Relaxed structures: Fdd2 Sr3As4(010) on R-3m Ba2NF(0001)

3 cells of Sr3As4(010) on 10 of Ba2NF(0001), with [101] along [1-210]; the film is strained by +4.3% and −1.6% in the plane and −0.7% along its normal. The learned potential PET-MAD placed the film on the substrate, for up to three pairs of terminations. DFT then relaxed up to 6 Å on each side of the interface, with the rest of the substrate held and the rest of the film rigid, and the same atoms of each slab alone.

The interface (60 As, 80 Ba, 40 F, 40 N and 45 Sr atoms), relaxed in r2SCAN+rVV10:
265
Lattice="-7.9535 0 0 1.9884 -17.2199 0 0 0 61.44" pbc="T T F"
F -2.008 -14.931 6.777
F -3.997 -11.487 6.777
F -5.985 -8.043 6.777
F -0.02 -4.599 6.777
F -2.008 -1.155 6.777
Ba -0.062 -16.11 8.038
Ba -2.05 -12.666 8.038
Ba -4.038 -9.222 8.038
Ba -6.027 -5.778 8.038
Ba -0.062 -2.334 8.038
Ba -3.938 -16.056 8.131
Ba -5.927 -12.612 8.131
Ba 0.038 -9.168 8.131
Ba -1.95 -5.724 8.131
Ba -3.938 -2.28 8.131
N -3.991 -13.778 9.522
N -5.979 -10.335 9.522
N -0.014 -6.891 9.522
N -2.002 -3.446 9.522
N -3.991 -0.003 9.522
N 1.979 -17.214 9.754
N -0.01 -13.77 9.754
N -1.998 -10.326 9.754
N -3.987 -6.882 9.754
N -5.975 -3.438 9.754
Ba -5.99 -14.934 11.138
Ba -1.96 -14.903 11.096
Ba -3.949 -11.459 11.096
Ba -0.025 -11.489 11.138
Ba -5.937 -8.015 11.096
Ba -2.013 -8.046 11.138
Ba -4.001 -4.602 11.138
Ba 0.028 -4.571 11.096
Ba -5.99 -1.158 11.138
Ba -1.96 -1.127 11.096
F -3.977 -16.072 12.999
F 0 -16.072 12.999
F -5.965 -12.628 12.999
F -1.988 -12.628 12.999
F -3.977 -9.184 12.999
F 0 -9.184 12.999
F -5.965 -5.74 12.999
F -1.988 -5.74 12.999
F -3.977 -2.296 12.999
F 0 -2.296 12.999
Ba -3.977 -13.776 14.781
Ba 0 -13.776 14.781
Ba -5.965 -10.332 14.781
Ba -1.988 -10.332 14.781
Ba -3.977 -6.888 14.781
Ba 0 -6.888 14.781
Ba -5.965 -3.444 14.781
Ba -1.988 -3.444 14.781
Ba -3.977 0 14.781
Ba 0 0 14.781
N -5.965 -14.924 16.284
N -1.988 -14.924 16.284
N -3.977 -11.48 16.284
N 0 -11.48 16.284
N -5.965 -8.036 16.284
N -1.988 -8.036 16.284
N -3.977 -4.592 16.284
N 0 -4.592 16.284
N -5.965 -1.148 16.284
N -1.988 -1.148 16.284
Ba -3.977 -16.072 17.786
Ba 0 -16.072 17.786
Ba -5.965 -12.628 17.786
Ba -1.988 -12.628 17.786
Ba -3.977 -9.184 17.786
Ba 0 -9.184 17.786
Ba -5.965 -5.74 17.786
Ba -1.988 -5.74 17.786
Ba -3.977 -2.296 17.786
Ba 0 -2.296 17.786
F -3.977 -13.776 19.568
F 0 -13.776 19.568
F -5.965 -10.332 19.568
F -1.988 -10.332 19.568
F -3.977 -6.888 19.568
F 0 -6.888 19.568
F -5.965 -3.444 19.568
F -1.988 -3.444 19.568
F -3.977 0 19.568
F 0 0 19.568
Ba -5.965 -14.924 21.351
Ba -1.988 -14.924 21.351
Ba -3.977 -11.48 21.351
Ba 0 -11.48 21.351
Ba -5.965 -8.036 21.351
Ba -1.988 -8.036 21.351
Ba -3.977 -4.592 21.351
Ba 0 -4.592 21.351
Ba -5.965 -1.148 21.351
Ba -1.988 -1.148 21.351
N -3.977 -16.072 22.853
N 0 -16.072 22.853
N -5.965 -12.628 22.853
N -1.988 -12.628 22.853
N -3.977 -9.184 22.853
N 0 -9.184 22.853
N -5.965 -5.74 22.853
N -1.988 -5.74 22.853
N -3.977 -2.296 22.853
N 0 -2.296 22.853
Ba -3.977 -13.776 24.355
Ba 0 -13.776 24.355
Ba -5.965 -10.332 24.355
Ba -1.988 -10.332 24.355
Ba -3.977 -6.888 24.355
Ba 0 -6.888 24.355
Ba -5.965 -3.444 24.355
Ba -1.988 -3.444 24.355
Ba -3.977 0 24.355
Ba 0 0 24.355
F -5.965 -14.924 26.138
F -1.988 -14.924 26.138
F -3.977 -11.48 26.138
F 0 -11.48 26.138
F -5.965 -8.036 26.138
F -1.988 -8.036 26.138
F -3.977 -4.592 26.138
F 0 -4.592 26.138
F -5.965 -1.148 26.138
F -1.988 -1.148 26.138
Ba -1.982 -5.763 27.807
Ba -4.115 -16.082 27.911
Ba -1.981 -12.607 27.88
Ba 0.139 -9.224 27.946
Ba -5.916 -5.8 27.922
Ba -4.06 -2.335 27.913
Ba -0.133 -16.045 27.978
Ba -3.962 -9.218 28.037
Ba -0.088 -2.305 27.958
Ba -5.972 -12.716 28.107
N -3.878 -13.775 29.125
N -0.027 -6.853 29.132
N -2.054 -17.132 29.362
N -1.916 -10.319 29.422
N -2.037 -3.465 29.351
N -3.927 -6.925 29.541
N -5.882 -3.532 29.499
N -0.132 -0.044 29.525
N -0.03 -13.821 29.699
N -5.955 -10.258 29.698
Ba -1.799 -8.005 30.773
Ba 0.008 -4.658 30.811
Ba -2.317 -14.88 30.884
Ba -6.058 -1.171 30.923
Ba -2.186 -1.196 30.905
Ba -0.07 -11.505 31.003
Ba -3.929 -11.414 31.038
Ba -3.911 -4.666 30.957
Ba 1.598 -15.201 31.238
Ba -5.804 -7.969 31.202
F -0.14 -2.403 32.018
F -4.518 -13.703 32.203
F -3.715 -9.067 32.26
F -4.2 -6.193 33.254
F -1.826 -0.06 33.365
As -0.251 -5.925 33.86
As -4.019 -16.956 34.029
As -2.061 -11.412 34.034
Sr -2.715 -7.977 34.154
Sr -0.407 -1.91 34.236
Sr -4.106 -13.847 34.458
Sr -5.412 -5.337 35.236
Sr -1.227 -16.712 35.334
As 0.866 -14.215 35.329
As -3.265 -2.801 35.337
As -5.522 -1.8 35.417
As -1.401 -13.315 35.535
As -5.425 -8.584 35.581
As 0.207 -7.62 35.617
Sr 0.49 -10.893 35.764
Sr -1.385 -5.032 36.886
Sr -5.321 -16.5 36.974
As -5.607 -13.133 37.025
Sr -3.395 -10.714 36.959
As -3.704 -7.424 36.968
As -1.686 -1.726 36.98
As -2.616 -16.069 38.52
Sr -0.41 -13.641 38.514
Sr -6.413 -7.827 38.537
As -6.616 -4.58 38.499
Sr -4.413 -2.155 38.457
As -0.66 -10.288 38.567
As -4.325 -17.152 39.949
As 1.269 -16.169 39.87
Sr -4.433 -13.812 39.911
As -2.337 -11.412 39.949
As -4.696 -10.429 39.87
Sr -2.444 -8.072 39.911
As -0.348 -5.672 39.949
As -2.708 -4.689 39.87
Sr -0.456 -2.332 39.911
As 0.786 -14.215 41.35
As -5.179 -8.475 41.35
As -3.191 -2.735 41.35
Sr -1.47 -16.496 41.414
Sr 0.518 -10.756 41.414
Sr -5.447 -5.016 41.414
Sr -5.445 -16.5 42.889
As -3.191 -14.209 42.948
Sr -3.457 -10.761 42.889
As -1.203 -8.469 42.948
Sr -1.468 -5.021 42.889
As -7.168 -2.729 42.948
As -0.347 -17.145 44.356
As -2.701 -16.164 44.427
Sr -0.454 -13.808 44.39
As -6.312 -11.405 44.356
As -0.713 -10.424 44.427
Sr -6.419 -8.068 44.39
As -4.323 -5.665 44.356
As -6.678 -4.684 44.427
Sr -4.431 -2.328 44.39
As 1.333 -16.063 45.791
Sr -4.396 -13.628 45.814
As -4.632 -10.323 45.791
Sr -2.408 -7.888 45.814
As -2.643 -4.583 45.791
Sr -0.419 -2.148 45.814
Sr -1.42 -16.496 47.371
As -1.652 -13.196 47.396
Sr 0.568 -10.756 47.371
As 0.336 -7.456 47.396
Sr -5.397 -5.016 47.371
As -5.629 -1.716 47.396
Sr -5.427 -16.682 48.796
As -3.331 -14.282 48.834
As -5.69 -13.299 48.754
Sr -3.438 -10.942 48.796
As -1.342 -8.542 48.834
As -3.702 -7.559 48.754
Sr -1.45 -5.202 48.796
As -7.308 -2.802 48.834
As -1.713 -1.819 48.754
As -0.177 -17.093 50.219
As -6.142 -11.353 50.219
As -4.154 -5.613 50.219
Sr -0.493 -13.632 50.303
Sr -6.458 -7.892 50.303
Sr -4.469 -2.152 50.303
As -4.192 -17.11 51.835
Sr -4.436 -13.697 51.762
As -2.204 -11.37 51.835
Sr -2.447 -7.957 51.762
As -0.215 -5.63 51.835
Sr -0.459 -2.217 51.762
Sr -1.391 -16.734 53.109
Sr 0.597 -10.994 53.109
Sr -5.368 -5.254 53.109
As 0.582 -14.194 53.253
As -5.384 -8.454 53.253
As -3.395 -2.714 53.253
As -1.728 -13.234 53.478
As 0.261 -7.494 53.478
As -5.704 -1.754 53.478
Sr -5.649 -16.51 54.511
Sr -3.661 -10.77 54.511
Sr -1.672 -5.03 54.511
As -5.586 -13.264 54.654
As -3.597 -7.524 54.654
As -1.609 -1.784 54.654

The strained slab of Fdd2 Sr3As4(010) alone (60 As and 45 Sr atoms), relaxed in r2SCAN+rVV10:
105
Lattice="-7.9535 0 0 1.9884 -17.2199 0 0 0 33.6" pbc="T T F"
As -4.271 -17.162 6.519
As -2.282 -11.422 6.519
As -0.294 -5.682 6.519
Sr -4.268 -13.924 6.555
Sr -2.28 -8.185 6.555
Sr -0.291 -2.445 6.555
As 0.665 -14.243 7.73
As -5.3 -8.503 7.73
As -3.312 -2.763 7.73
As -1.648 -13.291 8.032
As 0.34 -7.551 8.032
As -5.625 -1.811 8.032
Sr -1.544 -16.672 8.052
Sr 0.445 -10.932 8.052
Sr -5.52 -5.192 8.052
As -5.623 -13.226 9.285
As -3.635 -7.486 9.285
As -1.646 -1.746 9.285
Sr -5.468 -16.509 9.366
Sr -3.48 -10.769 9.366
Sr -1.492 -5.029 9.366
Sr -0.406 -13.611 10.908
Sr -6.372 -7.871 10.908
Sr -4.383 -2.131 10.908
As -2.667 -16.044 10.966
As -0.679 -10.304 10.966
As -6.644 -4.564 10.966
As 1.24 -16.173 12.291
Sr -4.462 -13.816 12.333
As -4.725 -10.433 12.291
Sr -2.473 -8.077 12.333
As -2.737 -4.694 12.291
Sr -0.485 -2.337 12.333
As -4.354 -17.156 12.37
As -2.366 -11.416 12.37
As -0.377 -5.676 12.37
Sr -1.499 -16.5 13.835
As 0.757 -14.219 13.771
Sr 0.489 -10.76 13.835
As -5.208 -8.479 13.771
Sr -5.476 -5.02 13.835
As -3.22 -2.739 13.771
Sr -5.474 -16.505 15.31
Sr -3.486 -10.765 15.31
Sr -1.498 -5.025 15.31
As -3.221 -14.213 15.37
As -1.232 -8.473 15.37
As -7.197 -2.733 15.37
As -0.376 -17.149 16.777
As -2.73 -16.168 16.848
Sr -0.483 -13.812 16.811
As -6.341 -11.409 16.777
As -0.742 -10.428 16.848
Sr -6.448 -8.072 16.811
As -4.353 -5.67 16.777
As -6.707 -4.688 16.848
Sr -4.46 -2.333 16.811
As 1.304 -16.067 18.212
Sr -4.425 -13.632 18.235
As -4.661 -10.327 18.212
Sr -2.437 -7.892 18.235
As -2.673 -4.587 18.212
Sr -0.448 -2.152 18.235
Sr -1.449 -16.501 19.793
As -1.681 -13.2 19.817
Sr 0.539 -10.761 19.793
As 0.307 -7.46 19.817
Sr -5.426 -5.021 19.793
As -5.658 -1.72 19.817
Sr -5.456 -16.686 21.217
As -5.719 -13.303 21.175
Sr -3.468 -10.947 21.217
As -3.731 -7.563 21.175
Sr -1.479 -5.207 21.217
As -1.743 -1.823 21.175
As -3.36 -14.286 21.255
As -1.372 -8.546 21.255
As -7.337 -2.806 21.255
As -0.206 -17.097 22.64
As -6.171 -11.357 22.64
As -4.183 -5.617 22.64
Sr -0.522 -13.636 22.724
Sr -6.487 -7.896 22.724
Sr -4.499 -2.156 22.724
Sr -4.465 -13.701 24.183
Sr -2.476 -7.961 24.183
Sr -0.488 -2.221 24.183
As -4.221 -17.114 24.256
As -2.233 -11.374 24.256
As -0.244 -5.634 24.256
Sr -1.42 -16.738 25.53
Sr 0.568 -10.999 25.53
Sr -5.397 -5.259 25.53
As 0.552 -14.198 25.674
As -5.413 -8.458 25.674
As -3.424 -2.718 25.674
As -1.757 -13.239 25.899
As 0.232 -7.498 25.899
As -5.734 -1.758 25.899
Sr -5.678 -16.514 26.932
Sr -3.69 -10.774 26.932
Sr -1.701 -5.034 26.932
As -5.615 -13.268 27.076
As -3.627 -7.528 27.076
As -1.638 -1.788 27.076
